Relaxed crystal structures

ZrTaV2Se6 (C2/m), relaxed in r2SCAN+rVV10:
{"group": "C2/m", "cell": {"a": 17.255, "b": 4.801, "c": 4.896, "beta": 106.41}, "sites": [["Zr", "2a", 0, 0, 0], ["Ta", "2d", 0, 0.5, 0.5], ["V", "4i", 0.2499, 0, 0.7844], ["Se", "4i", 0.0907, 0, 0.5936], ["Se", "4i", 0.254, 0, 0.2888], ["Se", "4i", 0.4093, 0, 0.9177]]}

ZrTaV2Se6 (R3), relaxed in r2SCAN+rVV10:
{"group": "R3", "cell": {"a": 6.277, "c": 18.507}, "sites": [["V", "3a", 0, 0, 0], ["Zr", "3a", 0, 0, 0.3308], ["V", "3a", 0, 0, 0.4992], ["Ta", "3a", 0, 0, 0.6668], ["Se", "9b", 0.3457, 0.0028, 0.2469], ["Se", "9b", 0.6657, 0.9909, 0.7522]]}

ZrTaV2Se6 (R-3), relaxed in r2SCAN+rVV10:
{"group": "R-3", "cell": {"a": 6.345, "c": 18.548}, "sites": [["Ta", "3a", 0, 0, 0], ["Zr", "3b", 0, 0, 0.5], ["V", "6c", 0, 0, 0.3338], ["Se", "18f", 0.3342, 0.0084, 0.2516]]}

ZrTaV2Se6 (P63), relaxed in r2SCAN+rVV10:
{"group": "P6_3", "cell": {"a": 6.209, "c": 37.409}, "sites": [["Ta", "2a", 0, 0, 0], ["Ta", "2b", "1/3", "2/3", 0.9998], ["Ta", "2b", "1/3", "2/3", 0.5], ["V", "2b", "1/3", "2/3", 0.0838], ["Zr", "2a", 0, 0, 0.1672], ["Zr", "2b", "1/3", "2/3", 0.1691], ["V", "2b", "1/3", "2/3", 0.6675], ["V", "2a", 0, 0, 0.2528], ["Zr", "2a", 0, 0, 0.3349], ["V", "2b", "1/3", "2/3", 0.3339], ["V", "2b", "1/3", "2/3", 0.8342], ["V", "2b", "1/3", "2/3", 0.415], ["Se", "6c", 0.3318, 0.0011, 0.0431], ["Se", "6c", 0.6664, 0.0072, 0.1237], ["Se", "6c", 0.3417, 0.0085, 0.2117], ["Se", "6c", 0.6561, -0.0001, 0.2922], ["Se", "6c", 0.3459, 0.002, 0.3764], ["Se", "6c", 0.6697, 0.0005, 0.4567]]}

ZrTaV2Se6 (P21/m), relaxed in r2SCAN+rVV10:
{"group": "P2_1/m", "cell": {"a": 19.105, "b": 3.619, "c": 8.945, "beta": 136.31}, "sites": [["Ta", "2e", 0.0624, 0.25, 0.9971], ["Zr", "2e", 0.258, 0.75, 0.0026], ["V", "2e", 0.4305, 0.25, 0.0106], ["V", "2e", 0.2516, 0.25, 0.5007], ["Se", "2e", 0.064, 0.25, 0.289], ["Se", "2e", 0.2155, 0.75, 0.2437], ["Se", "2e", 0.3994, 0.25, 0.2581], ["Se", "2e", 0.5586, 0.75, 0.2565], ["Se", "2e", 0.7181, 0.25, 0.2515], ["Se", "2e", 0.8914, 0.75, 0.2301]]}

ZrTaV2Se6 (P-3c1), relaxed in r2SCAN+rVV10:
{"group": "P-3c1", "cell": {"a": 6.207, "c": 24.941}, "sites": [["Zr", "2a", 0, 0, 0.25], ["Zr", "2b", 0, 0, 0], ["Ta", "4d", "1/3", "2/3", 0.2501], ["V", "4d", "1/3", "2/3", -0.0007], ["V", "4d", "1/3", "2/3", 0.1212], ["Se", "12g", 0.3411, -0.0002, 0.1839], ["Se", "12g", 0.6584, 0.0013, 0.063]]}

ZrTaV2Se6 (P1), relaxed in r2SCAN+rVV10:
{"group": "P1", "cell": {"a": 10.94, "b": 10.903, "c": 7.151, "alpha": 75.47, "beta": 120.63, "gamma": 120.07}, "sites": [["Ta", "1a", 0.036, 0.018, 0], ["Ta", "1a", 0.3132, 0.0042, 0.0111], ["Ta", "1a", 0.3071, 0.2965, 0.0042], ["Zr", "1a", 0.6779, -0.0032, 0.0056], ["Zr", "1a", 0.3146, 0.653, -0.0061], ["Zr", "1a", 0.677, 0.343, 0.0017], ["V", "1a", 0.6638, 0.6638, 0.0072], ["V", "1a", 0.0067, 0.6757, 0.0102], ["V", "1a", 0.0023, 0.334, 0.0077], ["V", "1a", 0.1628, -0.0087, 0.5034], ["V", "1a", 0.8272, 0.3358, 0.4958], ["V", "1a", 0.5018, 0.6613, 0.5147], ["Se", "1a", 0.3289, 0.1123, 0.3023], ["Se", "1a", 0.6329, 0.1086, 0.2527], ["Se", "1a", 0.9855, 0.1145, 0.2596], ["Se", "1a", 0.3031, 0.4327, 0.264], ["Se", "1a", 0.6258, 0.4412, 0.249], ["Se", "1a", 0.9825, 0.452, 0.2606], ["Se", "1a", 0.307, 0.7803, 0.2677], ["Se", "1a", 0.6391, 0.7725, 0.2612], ["Se", "1a", 0.9718, 0.7849, 0.2414], ["Se", "1a", 0.0181, 0.2217, 0.7338], ["Se", "1a", 0.3516, 0.2181, 0.7444], ["Se", "1a", 0.6943, 0.2198, 0.7445], ["Se", "1a", 0.0134, 0.5533, 0.745], ["Se", "1a", 0.3614, 0.5431, 0.7588], ["Se", "1a", 0.7003, 0.5661, 0.753], ["Se", "1a", 0.0168, 0.8835, 0.7341], ["Se", "1a", 0.357, 0.8904, 0.7599], ["Se", "1a", 0.7028, 0.8845, 0.7539]]}

ZrTaV2Se6 (P3), relaxed in r2SCAN+rVV10:
{"group": "P3", "cell": {"a": 6.239, "c": 37.005}, "sites": [["Ta", "1a", 0, 0, 0.0002], ["Ta", "1b", "1/3", "2/3", 0], ["Ta", "1c", "2/3", "1/3", 0.0003], ["V", "1b", "1/3", "2/3", 0.0841], ["Ta", "1a", 0, 0, 0.1681], ["Ta", "1b", "1/3", "2/3", 0.1683], ["Ta", "1c", "2/3", "1/3", 0.1682], ["V", "1c", "2/3", "1/3", 0.2536], ["V", "1a", 0, 0, 0.3275], ["V", "1b", "1/3", "2/3", 0.3285], ["V", "1c", "2/3", "1/3", 0.3328], ["V", "1a", 0, 0, 0.413], ["V", "1b", "1/3", "2/3", 0.4121], ["V", "1a", 0, 0, 0.4935], ["V", "1b", "1/3", "2/3", 0.4943], ["V", "1c", "2/3", "1/3", 0.4929], ["V", "1c", "2/3", "1/3", 0.5715], ["Zr", "1a", 0, 0, 0.66], ["Zr", "1b", "1/3", "2/3", 0.6599], ["Zr", "1c", "2/3", "1/3", 0.6602], ["Zr", "1a", 0, 0, 0.829], ["Zr", "1b", "1/3", "2/3", 0.829], ["Zr", "1c", "2/3", "1/3", 0.8291], ["V", "1c", "2/3", "1/3", 0.9154], ["Se", "3d", 0.3324, 0.0012, 0.0436], ["Se", "3d", 0.6685, 0.001, 0.1246], ["Se", "3d", 0.6683, -0.0012, 0.2116], ["Se", "3d", 0.3299, -0.004, 0.2905], ["Se", "3d", 0.6672, -0.0026, 0.3716], ["Se", "3d", 0.3373, 0.0023, 0.4523], ["Se", "3d", 0.667, 0.0002, 0.5331], ["Se", "3d", 0.3311, -0.0019, 0.6138], ["Se", "3d", 0.6665, -0.0006, 0.7043], ["Se", "3d", 0.3334, 0.0001, 0.7848], ["Se", "3d", 0.6666, -0.0033, 0.8755], ["Se", "3d", 0.3307, -0.0012, 0.9565]]}

ZrTaV2Se6 (Pmc21), relaxed in r2SCAN+rVV10:
{"group": "Pmc2_1", "cell": {"a": 3.578, "b": 6.249, "c": 37.151}, "sites": [["V", "2a", 0, 0.0363, 0.999], ["V", "2b", 0.5, 0.4599, 0.003], ["V", "2a", 0, -0.0156, 0.0796], ["V", "2b", 0.5, 0.5147, 0.922], ["Ta", "2a", 0, -0.0224, 0.1657], ["Ta", "2b", 0.5, 0.4978, 0.1651], ["Zr", "2a", 0, 0.0054, 0.8335], ["Zr", "2b", 0.5, 0.5146, 0.8329], ["Se", "2a", 0, 0.329, 0.0448], ["Se", "2b", 0.5, 0.8282, 0.0382], ["Se", "2a", 0, 0.6521, 0.1208], ["Se", "2b", 0.5, 0.1558, 0.1226], ["Se", "2a", 0, 0.6529, 0.2091], ["Se", "2b", 0.5, 0.1568, 0.2081], ["Se", "2a", 0, 0.6713, 0.9642], ["Se", "2b", 0.5, 0.1654, 0.9574], ["Se", "2a", 0, 0.3416, 0.8799], ["Se", "2b", 0.5, 0.8448, 0.8799], ["Se", "2a", 0, 0.6789, 0.7885], ["Se", "2b", 0.5, 0.1772, 0.7898]]}

ZrTaV2Se6 (P21), relaxed in r2SCAN+rVV10:
{"group": "P2_1", "cell": {"a": 6.222, "b": 37.121, "c": 6.195, "beta": 120.21}, "sites": [["Ta", "2a", -0.0002, 0, 0.004], ["Ta", "2a", 0.3335, -0.0001, 0.671], ["Ta", "2a", 0.6665, 0, 0.3374], ["V", "2a", 0.3332, 0.0844, 0.671], ["Zr", "2a", -0.0003, 0.1704, 0.004], ["Zr", "2a", 0.3332, 0.1709, 0.6722], ["Zr", "2a", 0.6658, 0.1706, 0.3372], ["V", "2a", -0.0039, 0.258, 0.005], ["V", "2a", -0.0014, 0.3369, -0.0003], ["V", "2a", 0.3423, 0.3341, 0.6951], ["V", "2a", 0.6482, 0.3363, 0.3102], ["V", "2a", 0.3319, 0.4148, 0.6618], ["Se", "2a", 0.3318, 0.0436, 0.0061], ["Se", "2a", -0.0024, 0.0436, 0.3345], ["Se", "2a", 0.669, 0.0436, 0.6717], ["Se", "2a", 0.6697, 0.1245, 0.0075], ["Se", "2a", -0.0023, 0.1245, 0.6704], ["Se", "2a", 0.3342, 0.1245, 0.3358], ["Se", "2a", 0.3348, 0.2166, 0.0049], ["Se", "2a", -0.0008, 0.2162, 0.3409], ["Se", "2a", 0.6628, 0.2163, 0.6668], ["Se", "2a", 0.6612, 0.294, 0.0068], ["Se", "2a", -0.0101, 0.2964, 0.6643], ["Se", "2a", 0.3315, 0.2968, 0.3398], ["Se", "2a", 0.3279, 0.3777, 0.0002], ["Se", "2a", 0.0026, 0.3747, 0.3391], ["Se", "2a", 0.6608, 0.3751, 0.6641], ["Se", "2a", 0.6708, 0.4564, -0.0021], ["Se", "2a", -0.0014, 0.4565, 0.6634], ["Se", "2a", 0.3324, 0.4564, 0.3267]]}

ZrTaV2Se6 (P3), relaxed in r2SCAN+rVV10:
{"group": "P3", "cell": {"a": 6.274, "c": 18.425}, "sites": [["Ta", "1a", 0, 0, 0], ["Ta", "1b", "1/3", "2/3", 1.0003], ["Ta", "1c", "2/3", "1/3", -0.0006], ["V", "1b", "1/3", "2/3", 0.1665], ["Zr", "1a", 0, 0, 0.3339], ["Zr", "1b", "1/3", "2/3", 0.3378], ["V", "1c", "2/3", "1/3", 0.3342], ["V", "1a", 0, 0, 0.5053], ["Zr", "1a", 0, 0, 0.6725], ["V", "1b", "1/3", "2/3", 0.6683], ["V", "1c", "2/3", "1/3", 0.6679], ["V", "1c", "2/3", "1/3", 0.8316], ["Se", "3d", 0.3325, 0.0047, 0.0859], ["Se", "3d", 0.6652, 0.0067, 0.2462], ["Se", "3d", 0.3414, 0.0093, 0.4231], ["Se", "3d", 0.6579, -0.0005, 0.5851], ["Se", "3d", 0.3459, 0.9976, 0.7546], ["Se", "3d", 0.6678, 0.9952, 0.9141]]}

ZrTaV2Se6 (P21/m), relaxed in r2SCAN+rVV10:
{"group": "P2_1/m", "cell": {"a": 12.922, "b": 3.604, "c": 9.163, "beta": 103.51}, "sites": [["Ta", "2e", 0.9122, 0.25, 0.0068], ["Zr", "2e", 0.3853, 0.25, 0.0068], ["V", "2e", 0.812, 0.25, 0.6402], ["V", "2e", 0.3022, 0.25, 0.6364], ["Se", "2e", 0.0139, 0.25, 0.7968], ["Se", "2e", 0.5036, 0.25, 0.8051], ["Se", "2e", 0.2238, 0.25, 0.162], ["Se", "2e", 0.745, 0.25, 0.1697], ["Se", "2e", 0.1199, 0.25, 0.4995], ["Se", "2e", 0.6282, 0.25, 0.5036]]}

ZrTaV2Se6 (P-1), relaxed in r2SCAN+rVV10:
{"group": "P-1", "cell": {"a": 6.196, "b": 6.209, "c": 25.152, "alpha": 83.19, "beta": 89.92, "gamma": 60.23}, "sites": [["Zr", "2i", 0.1224, 0.7534, 0.377], ["Zr", "2i", 0.373, 0.2527, 0.1272], ["Ta", "2i", 0.0395, 0.9193, 0.127], ["Ta", "2i", 0.2938, 0.4141, 0.8726], ["V", "1a", 0, 0, 0], ["V", "1f", 0.5, 0, 0.5], ["V", "2i", 0.2144, 0.5956, 0.6217], ["V", "2i", 0.2542, 0.4944, 0.7451], ["V", "2i", 0.4597, 0.1003, 0.3761], ["Se", "2i", 0.0103, 0.2955, 0.0609], ["Se", "2i", 0.0518, 0.2102, 0.1932], ["Se", "2i", 0.0999, 0.4515, 0.3146], ["Se", "2i", 0.1455, 0.0541, 0.4397], ["Se", "2i", 0.2025, 0.2895, 0.5621], ["Se", "2i", 0.2392, 0.8667, 0.6877], ["Se", "2i", 0.2644, 0.1307, 0.8067], ["Se", "2i", 0.3073, 0.047, 0.939], ["Se", "2i", 0.3527, 0.6361, 0.0609], ["Se", "2i", 0.3916, 0.5536, 0.1933], ["Se", "2i", 0.4473, 0.7951, 0.3159], ["Se", "2i", 0.4843, 0.3722, 0.4417]]}
